Relaxed surfaces of InSbMg2Se2 (Imm2)

Miller indices refer to the conventional cell with roughly a = 4.4 Å, b = 13.1 Å, c = 6.2 Å. A slab's termination, or an adsorbate's site, needn't be the most stable one. Unless it was free, the lattice is the bulk crystal's, which may come from another functional.

A (010) slab (2 In, 4 Mg, 2 Sb and 4 Se atoms), relaxed in r2SCAN with the first 4 atoms held:
12
Lattice="4.4374 0 0 0 6.0824 0 0 0 25.2672" pbc="T T F"
Mg 0 0.166 11.426
Se 2.219 1.573 11.517
In 2.219 3.092 13.75
Sb 0 4.713 13.75
Sb 2.219 1.786 6.832
In 0 0.431 7.656
Mg 2.219 3.121 9.359
Se 0 4.57 9.451
Se 2.219 1.558 15.999
Mg 0 0.135 16.137
Mg 2.219 3.617 17.547
Se 0 4.672 18.162

A (010) slab (2 In, 4 Mg, 2 Sb and 4 Se atoms), relaxed in r2SCAN:
12
Lattice="4.4374 0 0 0 6.0824 0 0 0 25.5695" pbc="T T F"
Se 2.219 1.607 7.153
Mg 0 0.471 7.643
In 2.219 3.004 9.399
Sb 0 4.606 9.563
Se 2.219 1.501 11.683
Mg 0 0.097 11.876
Mg 2.219 3.138 13.694
Se 0 4.542 13.887
Sb 2.219 1.565 16.006
In 0 6.045 16.17
Mg 2.219 3.512 17.926
Se 0 4.648 18.417

A (132) slab (5 In, 10 Mg, 5 Sb and 10 Se atoms), relaxed in r2SCAN with the first 6 atoms held:
30
Lattice="7.581 0 0 -0.1573 10.7579 0 0 0 23.2168" pbc="T T F"
In 3.822 0.138 11.544
Se 1.194 4.619 11.525
Se 6.37 1.034 11.565
Mg 1.03 7.242 11.561
Sb 3.664 8.149 11.615
Mg 6.364 3.66 11.691
Sb 6.611 0.689 6.745
Se 1.252 4.594 7.228
Se 3.667 8.166 7.182
In 6.588 3.255 7.606
Mg 3.973 10.661 7.669
Mg 1.503 7.027 7.831
Mg 0.009 0.118 9.315
Mg 2.365 3.628 9.316
In 4.949 7.269 9.301
Se 2.506 1.006 9.37
Sb 4.979 4.517 9.444
Se -0.104 8.223 9.434
Se 7.456 8.217 13.726
Mg 7.437 0.113 13.755
Sb 2.453 1.062 13.77
In 2.459 3.82 13.806
Se 5.071 4.621 13.776
Mg 5.038 7.235 13.887
In 1.542 7.092 15.425
Mg 6.53 3.377 15.471
Mg 4.049 10.648 15.493
Se 6.421 0.913 15.963
Se 3.824 8.162 15.997
Sb 1.373 4.532 16.322

A (100) slab (5 In, 10 Mg, 5 Sb and 10 Se atoms), relaxed in r2SCAN:
30
Lattice="6.0824 0 0 0 13.1605 0 0 0 23.2148" pbc="T T F"
Sb 4.464 6.58 6.667
Se 4.648 2.223 7.198
Se 4.648 10.938 7.198
Mg 5.927 4.44 7.621
Mg 5.927 8.721 7.621
In 5.794 0 7.803
In 3.339 6.58 9.191
Sb 1.885 0 9.421
Mg 3.297 2.4 9.401
Se 1.68 4.393 9.418
Se 1.68 8.767 9.418
Mg 3.297 10.761 9.401
In 0.162 0 11.607
Se 4.743 2.246 11.607
Mg 0.288 4.327 11.607
Sb 4.734 6.58 11.607
Mg 0.288 8.834 11.607
Se 4.743 10.915 11.607
Sb 1.885 0 13.794
Mg 3.297 2.4 13.814
Se 1.68 4.393 13.797
Se 1.68 8.767 13.797
Mg 3.297 10.761 13.814
In 3.339 6.58 14.024
In 5.794 0 15.412
Mg 5.927 4.44 15.593
Mg 5.927 8.721 15.593
Se 4.648 2.223 16.017
Se 4.648 10.938 16.017
Sb 4.464 6.58 16.548

A (101) slab (4 In, 8 Mg, 4 Sb and 8 Se atoms), relaxed in r2SCAN with the first 12 atoms held:
24
Lattice="7.529 0 0 -3.7645 6.5803 0 0 0 26.0574" pbc="T T F"
Sb 4.956 0 10.813
Se 1.113 2.233 10.755
Se 4.877 4.347 10.755
In 2.339 0 11.65
Mg 6.197 2.325 11.718
Mg 2.433 4.256 11.718
Se 6.026 2.233 14.34
Se 2.262 4.347 14.34
Sb 2.341 0 14.397
In 7.253 0 15.235
Mg 3.582 2.325 15.303
Mg -0.183 4.256 15.303
Se 2.658 2.278 7.069
Se -1.106 4.303 7.069
In 3.723 0 7.536
Sb 6.354 0 8.242
Mg 0.361 2.469 8.22
Mg 4.126 4.112 8.22
Se 3.617 2.19 17.866
Se -0.148 4.39 17.866
Sb 7.119 0 18.049
Mg 1.118 2.238 18.156
Mg 4.883 4.343 18.156
In 4.555 0 19.621
